Relaxed point defects in Zr5CuPb3 (P63/mcm)

Each is one defect in a periodic cell, named by the atoms that it adds and removes. Nearby atoms may have rearranged, and its site needn't be the most stable one. Unless it was free, the lattice is the bulk crystal's, which may come from another functional.

One Zr vacancy (Cu6Pb18Zr29, net moment 1 μB), relaxed in r2SCAN+rVV10:
53
Lattice="8.7186 0 -5.9043 -4.3593 7.5505 -5.9043 4.3593 7.5505 5.9043" pbc="T T T"
Cu 4.379 7.562 -8.856
Zr 5.457 5.617 -7.402
Zr 2.133 7.535 -7.386
Pb -0.966 7.551 -7.377
Zr 5.512 9.488 -7.393
Pb 7.031 12.197 -7.383
Pb 7.058 2.967 -7.34
Zr 4.368 2.522 -5.904
Zr 0 5.034 -5.884
Cu 4.366 7.546 -5.904
Pb 6.098 4.629 -4.468
Pb 9.678 7.505 -4.468
Zr 7.592 1.917 -4.407
Pb 1.671 2.913 -4.426
Zr 3.258 5.584 -4.416
Pb 1.001 7.541 -4.426
Zr -2.105 7.58 -4.416
Zr 6.583 7.567 -4.407
Zr 3.26 9.486 -4.422
Pb 6.057 10.489 -4.431
Pb 1.696 12.162 -4.431
Zr 7.592 13.181 -4.422
Zr 4.359 2.541 -2.952
Zr 8.719 5.034 -3.031
Cu 4.359 7.528 -2.952
Zr -0.021 10.055 -2.952
Zr 8.74 10.055 -2.952
Zr 4.359 12.584 -2.952
Zr 0 5.034 -2.874
Zr 1.126 1.917 -1.497
Pb 7.048 2.913 -1.479
Zr 5.46 5.584 -1.488
Pb 7.718 7.541 -1.479
Zr 2.136 7.567 -1.497
Zr 10.824 7.58 -1.488
Zr 5.459 9.486 -1.482
Pb 2.662 10.489 -1.473
Pb 7.023 12.162 -1.473
Zr 1.126 13.181 -1.482
Pb 2.62 4.629 -1.436
Pb -0.96 7.505 -1.436
Cu 0 0.008 0
Zr 4.351 2.522 0
Zr 8.719 5.034 -0.021
Cu 4.352 7.546 0
Zr 0 10.057 0
Pb 1.66 2.967 1.436
Zr 3.262 5.617 1.497
Zr 6.585 7.535 1.482
Pb 9.685 7.551 1.473
Zr 3.207 9.488 1.488
Pb 1.687 12.197 1.479
Cu 4.34 7.562 2.952

One Cu vacancy (Cu5Pb18Zr30), relaxed in r2SCAN+rVV10:
53
Lattice="8.7186 0 -5.9043 -4.3593 7.5505 -5.9043 4.3593 7.5505 5.9043" pbc="T T T"
Cu 4.359 7.551 -8.671
Pb 7.035 2.916 -7.379
Zr 5.503 5.569 -7.352
Pb -0.993 7.551 -7.379
Zr 2.071 7.551 -7.352
Zr 5.503 9.532 -7.352
Pb 7.035 12.185 -7.379
Zr 4.358 2.518 -5.904
Zr 0.002 5.033 -5.904
Cu 4.359 7.551 -5.905
Zr 7.648 1.855 -4.441
Pb 1.683 2.915 -4.421
Pb 6.065 4.596 -4.418
Zr 3.237 5.607 -4.424
Zr -2.217 7.551 -4.441
Pb 0.948 7.551 -4.418
Zr 6.604 7.551 -4.424
Pb 9.712 7.551 -4.421
Zr 3.237 9.494 -4.424
Pb 6.065 10.505 -4.418
Pb 1.683 12.186 -4.421
Zr 7.648 13.246 -4.441
Zr 4.359 2.509 -2.952
Zr -0.007 5.03 -2.952
Zr 8.726 5.03 -2.952
Cu 4.359 7.551 -2.952
Zr -0.007 10.071 -2.952
Zr 8.726 10.071 -2.952
Zr 4.359 12.592 -2.952
Zr 1.071 1.855 -1.463
Pb 7.036 2.915 -1.484
Pb 2.654 4.596 -1.486
Zr 5.481 5.607 -1.48
Pb -0.993 7.551 -1.484
Zr 2.115 7.551 -1.48
Pb 7.771 7.551 -1.486
Zr 10.936 7.551 -1.463
Zr 5.481 9.494 -1.48
Pb 2.654 10.505 -1.486
Pb 7.036 12.186 -1.484
Zr 1.071 13.246 -1.463
Zr 4.361 2.518 0
Zr 0 5.036 0
Zr 8.717 5.033 0
Cu 4.359 7.551 0
Zr 0 10.065 0
Zr 3.215 5.569 1.448
Zr 6.647 7.551 1.448
Zr 3.215 9.532 1.448
Pb 1.683 2.916 1.475
Pb 9.711 7.551 1.475
Pb 1.683 12.185 1.475
Cu 4.359 7.551 2.766

One Pb vacancy (Cu6Pb17Zr30), relaxed in r2SCAN+rVV10:
53
Lattice="8.7186 0 -5.9043 -4.3593 7.5505 -5.9043 4.3593 7.5505 5.9043" pbc="T T T"
Cu 4.419 7.551 -11.718
Cu 4.382 7.551 -8.95
Pb 7.013 2.948 -7.399
Zr 5.492 5.663 -7.389
Zr 2.12 7.551 -7.425
Zr 5.492 9.439 -7.389
Pb 7.013 12.153 -7.399
Pb -0.973 7.551 -7.331
Zr 4.35 2.524 -5.904
Zr 8.704 5.026 -5.903
Zr 0.034 5.075 -5.898
Cu 4.277 7.551 -5.856
Zr 0.034 10.026 -5.898
Zr 8.704 10.075 -5.903
Zr 4.35 12.577 -5.904
Zr 7.574 1.978 -4.453
Zr 6.617 7.551 -4.465
Zr 7.574 13.123 -4.453
Pb 1.682 2.922 -4.424
Pb 5.974 4.664 -4.424
Zr 3.109 5.678 -4.417
Zr -2.015 7.551 -4.399
Pb 9.703 7.551 -4.403
Zr 3.109 9.423 -4.417
Pb 5.974 10.437 -4.424
Pb 1.682 12.179 -4.424
Zr 8.701 5.017 -2.967
Zr 0.035 5.074 -2.956
Cu 4.297 7.551 -2.975
Zr 0.035 10.027 -2.956
Zr 8.701 10.084 -2.967
Zr 4.355 2.516 -2.937
Zr 4.355 12.585 -2.937
Zr 1.093 1.935 -1.482
Pb 7.045 2.914 -1.483
Zr 5.511 5.631 -1.46
Pb -0.928 7.551 -1.509
Pb 7.771 7.551 -1.486
Zr 10.894 7.551 -1.465
Zr 5.511 9.47 -1.46
Pb 7.045 12.187 -1.483
Zr 1.093 13.166 -1.482
Pb 2.692 4.627 -1.449
Zr 2.118 7.551 -1.432
Pb 2.692 10.474 -1.449
Cu 4.366 7.551 0.023
Pb 1.696 2.907 1.47
Zr 3.228 5.598 1.488
Zr 6.629 7.551 1.482
Pb 9.707 7.551 1.458
Zr 3.228 9.503 1.488
Pb 1.696 12.194 1.47
Cu 4.38 7.551 2.909
